Relaxed crystal structures

TaGaB (Cmcm), relaxed in r2SCAN:
{"group": "Cmcm", "cell": {"a": 3.358, "b": 14.511, "c": 3.08}, "sites": [["Ta", "4c", 0, 0.4107, 0.25], ["Ga", "4c", 0, 0.2028, 0.25], ["B", "4c", 0, 0.0289, 0.25]]}

TaGaSb (P4/nmm), relaxed in PBEsol:
{"group": "P4/nmm", "origin": 2, "cell": {"a": 3.682, "c": 8.29}, "sites": [["Ga", "2a", 0.75, 0.25, 0], ["Ta", "2c", 0.25, 0.25, 0.2531], ["Sb", "2c", 0.25, 0.25, 0.6163]]}

TaGaSb (P4/nmm), relaxed in r2SCAN:
{"group": "P4/nmm", "origin": 2, "cell": {"a": 3.705, "c": 8.353}, "sites": [["Ga", "2a", 0.75, 0.25, 0], ["Ta", "2c", 0.25, 0.25, 0.2528], ["Sb", "2c", 0.25, 0.25, 0.6169]]}

GaTaTe (P4/nmm), relaxed in r2SCAN:
{"group": "P4/nmm", "origin": 2, "cell": {"a": 3.596, "c": 10.123}, "sites": [["Ga", "2a", 0.75, 0.25, 0], ["Ta", "2c", 0.25, 0.25, 0.2078], ["Te", "2c", 0.25, 0.25, 0.663]]}

TaGaSn (P4/nmm), relaxed in r2SCAN:
{"group": "P4/nmm", "origin": 2, "cell": {"a": 3.691, "c": 8.506}, "sites": [["Ga", "2a", 0.75, 0.25, 0], ["Ta", "2c", 0.25, 0.25, 0.249], ["Sn", "2c", 0.25, 0.25, 0.6115]]}

WGaSn (P4/nmm), relaxed in r2SCAN:
{"group": "P4/nmm", "origin": 2, "cell": {"a": 3.641, "c": 8.148}, "sites": [["Ga", "2a", 0.75, 0.25, 0], ["W", "2c", 0.25, 0.25, 0.2473], ["Sn", "2c", 0.25, 0.25, 0.6153]]}

TaGaAs (P4/nmm), relaxed in r2SCAN:
{"group": "P4/nmm", "origin": 2, "cell": {"a": 3.544, "c": 8.056}, "sites": [["Ga", "2a", 0.75, 0.25, 0], ["Ta", "2c", 0.25, 0.25, 0.2691], ["As", "2c", 0.25, 0.25, 0.614]]}

TaGaAs (I4/mmm), relaxed in r2SCAN:
{"group": "I4/mmm", "cell": {"a": 3.567, "c": 15.848}, "sites": [["Ga", "4c", 0, 0.5, 0], ["Ta", "4e", 0, 0, 0.133], ["As", "4e", 0, 0, 0.3057]]}

Ta2Ga3As (Amm2), relaxed in r2SCAN:
{"group": "Amm2", "cell": {"a": 3.685, "b": 3.66, "c": 14.404}, "sites": [["Ta", "2a", 0, 0, 0.098], ["Ta", "2b", 0.5, 0, 0.9004], ["Ga", "2a", 0, 0, 0.7566], ["Ga", "2b", 0.5, 0, 0.2572], ["As", "2a", 0, 0, 0.4566], ["Ga", "2b", 0.5, 0, 0.6056]]}

Ta2Ga3Ge (Amm2), relaxed in r2SCAN:
{"group": "Amm2", "cell": {"a": 3.708, "b": 3.682, "c": 14.114}, "sites": [["Ta", "2a", 0, 0, 0.098], ["Ta", "2b", 0.5, 0, 0.9021], ["Ga", "2a", 0, 0, 0.7525], ["Ga", "2b", 0.5, 0, 0.2491], ["Ge", "2a", 0, 0, 0.4441], ["Ga", "2b", 0.5, 0, 0.576]]}

TaGaAs (P4/nmm), relaxed in PBEsol:
{"group": "P4/nmm", "origin": 2, "cell": {"a": 3.521, "c": 8.008}, "sites": [["Ga", "2a", 0.75, 0.25, 0], ["Ta", "2c", 0.25, 0.25, 0.2692], ["As", "2c", 0.25, 0.25, 0.6125]]}

TaGaAs (C2/m), relaxed in r2SCAN:
{"group": "C2/m", "cell": {"a": 9.093, "b": 3.349, "c": 9.136, "beta": 135.39}, "sites": [["Ta", "4i", 0.2302, 0, 0.221], ["As", "4i", 0.4335, 0, 0.1024], ["Ga", "4i", 0.0921, 0, 0.4343]]}

GaTaTe2 (P-6m2), relaxed in r2SCAN:
{"group": "P-6m2", "cell": {"a": 3.704, "c": 8.275}, "sites": [["Ta", "1d", "1/3", "2/3", 0.5], ["Te", "2g", 0, 0, 0.2809], ["Ga", "1e", "2/3", "1/3", 0]]}
